Relaxed structures: Fm-3m CsF(110) on R-3m LaSb5O12(10-14)

3 cells of CsF(110) on 1 of LaSb5O12(10-14), with [1-1-2] along [1-210]; the film is strained by +0.0% and −2.7% in the plane and +1.6% along its normal. The learned potential PET-MAD placed the film on the substrate, for up to three pairs of terminations. DFT then relaxed up to 6 Å on each side of the interface, with the rest of the substrate held and the rest of the film rigid, and the same atoms of each slab alone.

The interface (27 Cs, 27 F, 6 La, 72 O and 30 Sb atoms), relaxed in r2SCAN+rVV10:
162
Lattice="7.285 0 0 0 10.0328 0 0 0 53.76" pbc="T T F"
O 6.77 6.853 6.711
Sb 1.395 6.345 6.995
O 0.045 0.133 7.612
Sb 0.007 2.056 7.68
O 6.149 7.578 7.797
O 1.693 7.929 8.045
O 1.347 5.138 8.584
O 5.78 2.18 8.942
Sb 0.101 8.704 8.91
O 1.456 2.24 8.986
O 5.606 5.07 8.981
La 3.761 3.837 9.191
O 3.626 1.197 9.945
Sb 7.187 5.265 10.09
O 5.926 9.453 10.082
O 1.364 9.505 10.218
O 0.037 7.252 10.296
Sb 5.441 1.246 10.68
Sb 1.82 1.316 10.719
O 3.579 5.37 11.085
Sb 3.642 7.369 11.086
O 4.994 3.119 11.27
O 2.269 3.16 11.271
O 7.256 1.448 11.432
O 5.054 0.375 12.417
O 5.095 7.429 12.417
O 2.218 7.477 12.445
La 0.008 8.916 12.398
O 2.187 0.461 12.475
Sb 3.637 3.921 12.468
O 0 6.421 13.417
O 2.272 4.724 13.62
O 5.013 4.724 13.62
Sb 3.642 0.519 13.824
O 3.642 2.501 13.823
Sb 1.821 6.568 14.166
Sb 5.464 6.568 14.166
O 0 0.602 14.508
Sb 0 2.583 14.507
O 1.371 8.411 14.711
O 5.914 8.411 14.711
O 3.642 6.715 14.914
O 1.438 2.691 15.866
O 5.847 2.691 15.866
La 3.642 4.196 15.885
O 1.438 5.702 15.903
O 5.847 5.702 15.903
Sb 0 9.213 15.885
O 3.642 1.678 16.855
O 1.371 10.014 17.059
O 5.914 10.014 17.059
Sb 0 5.809 17.262
O 0 7.791 17.261
Sb 1.821 1.825 17.604
Sb 5.464 1.825 17.604
O 3.642 5.891 17.947
Sb 3.642 7.873 17.945
O 2.272 3.668 18.149
O 5.013 3.668 18.149
O 0 1.972 18.353
O 2.204 0.959 19.342
O 5.081 0.959 19.342
Sb 3.642 4.47 19.323
O 2.204 7.98 19.304
O 5.081 7.98 19.304
La 0 9.486 19.323
O 0 6.968 20.293
O 2.272 5.271 20.497
O 5.013 5.271 20.497
Sb 3.642 1.066 20.701
O 3.642 3.048 20.7
Sb 1.821 7.114 21.042
Sb 5.464 7.114 21.042
O 0 1.149 21.385
Sb 0 3.13 21.384
O 1.371 8.958 21.587
O 5.914 8.958 21.587
O 3.642 7.261 21.791
O 5.792 3.164 22.68
O 1.381 3.32 22.809
La 3.639 4.761 22.783
O 5.858 6.201 22.756
O 1.45 6.259 22.788
Sb 7.276 9.758 22.76
O 3.566 2.227 23.756
O 5.878 0.488 23.907
O 1.323 0.555 23.95
Sb 7.276 6.325 24.109
O 7.233 8.3 24.117
Sb 5.429 2.316 24.434
Sb 1.761 2.405 24.521
O 4.977 4.177 24.906
O 3.637 6.434 24.925
Sb 3.371 8.427 25.035
O 7.222 2.561 25.212
O 2.24 4.208 25.258
O 5.032 1.492 26.163
La 7.279 9.844 26.212
O 2.053 1.555 26.298
Sb 3.8 4.963 26.267
O 1.94 8.604 26.292
O 4.805 8.59 26.518
O 5.593 5.633 27.018
Sb 3.579 1.584 27.519
O 3.73 3.541 27.614
O 3.184 6.259 27.654
Sb 4.941 7.218 27.869
F 6.868 7.829 27.859
Cs 0.363 3.71 28.005
F 7.225 0.623 28.363
F 2.537 2.157 29.638
Cs 1.808 8.272 29.646
O 4.748 7.653 29.652
Cs 5.162 0.66 30.43
Cs 3.531 4.619 30.956
F 1.194 6.219 31.745
F 5.816 2.917 31.923
Cs 1.17 1.387 32.005
F 3.334 9.493 32.106
Cs 5.981 7.565 32.198
F 7.088 9.586 33.895
Cs 7.145 4.473 33.994
F 2.248 2.851 34.091
F 4.686 6.104 34.119
Cs 2.262 7.746 34.052
Cs 4.649 1.238 34.152
Cs 1.032 1.153 36.206
F 5.889 2.825 36.206
Cs 3.461 4.497 36.206
F 1.032 6.169 36.206
Cs 5.889 7.841 36.206
F 3.461 9.513 36.206
Cs 4.675 1.153 38.343
F 2.247 2.825 38.343
Cs 7.103 4.497 38.343
F 4.675 6.169 38.343
Cs 2.247 7.841 38.343
F 7.103 9.513 38.343
Cs 1.032 1.153 40.48
F 5.889 2.825 40.48
Cs 3.461 4.497 40.48
F 1.032 6.169 40.48
Cs 5.889 7.841 40.48
F 3.461 9.513 40.48
Cs 4.661 1.151 42.649
F 2.242 2.834 42.59
Cs 7.089 4.495 42.649
F 4.67 6.179 42.59
Cs 2.233 7.839 42.649
F 7.098 9.523 42.59
Cs 1.042 1.162 44.771
Cs 3.471 4.506 44.771
Cs 5.899 7.85 44.771
F 5.882 2.821 44.925
F 1.026 6.165 44.925
F 3.454 9.509 44.925
F 2.258 2.837 46.727
F 4.686 6.181 46.727
F 7.114 9.526 46.727
Cs 4.674 1.148 46.931
Cs 7.102 4.492 46.931
Cs 2.245 7.836 46.931

The strained slab of Fm-3m CsF(110) alone (27 Cs and 27 F atoms), relaxed in r2SCAN+rVV10:
54
Lattice="7.285 0 0 0 10.0328 0 0 0 30.24" pbc="T T F"
Cs 4.667 1.156 6.581
Cs 7.096 4.506 6.584
Cs 2.236 7.849 6.585
F 2.237 2.83 6.745
F 4.666 6.178 6.747
F 7.093 9.518 6.748
F 5.88 2.831 8.569
F 1.024 6.177 8.575
F 3.452 9.521 8.574
Cs 1.022 1.159 8.712
Cs 3.451 4.502 8.71
Cs 5.879 7.847 8.716
Cs 4.663 1.161 10.842
Cs 7.093 4.504 10.843
Cs 2.237 7.849 10.845
F 2.235 2.832 10.903
F 4.663 6.175 10.904
F 7.091 9.521 10.905
Cs 1.02 1.159 13.002
F 5.877 2.832 13.002
Cs 3.449 4.504 13.002
F 1.02 6.176 13.002
Cs 5.877 7.848 13.002
F 3.449 9.52 13.002
Cs 4.663 1.159 15.139
F 2.235 2.832 15.139
Cs 7.091 4.504 15.139
F 4.663 6.176 15.139
Cs 2.235 7.848 15.139
F 7.091 9.52 15.139
Cs 1.02 1.159 17.277
F 5.877 2.832 17.277
Cs 3.449 4.504 17.277
F 1.02 6.176 17.277
Cs 5.877 7.848 17.277
F 3.449 9.52 17.277
Cs 4.649 1.157 19.445
F 2.23 2.841 19.386
Cs 7.077 4.502 19.445
F 4.658 6.185 19.386
Cs 2.221 7.846 19.445
F 7.087 9.53 19.386
Cs 1.03 1.168 21.567
Cs 3.459 4.513 21.567
Cs 5.887 7.857 21.567
F 5.87 2.827 21.722
F 1.014 6.172 21.722
F 3.442 9.516 21.722
F 2.246 2.844 23.523
F 4.674 6.188 23.523
F 7.102 9.533 23.523
Cs 4.662 1.154 23.727
Cs 7.09 4.499 23.727
Cs 2.233 7.843 23.727
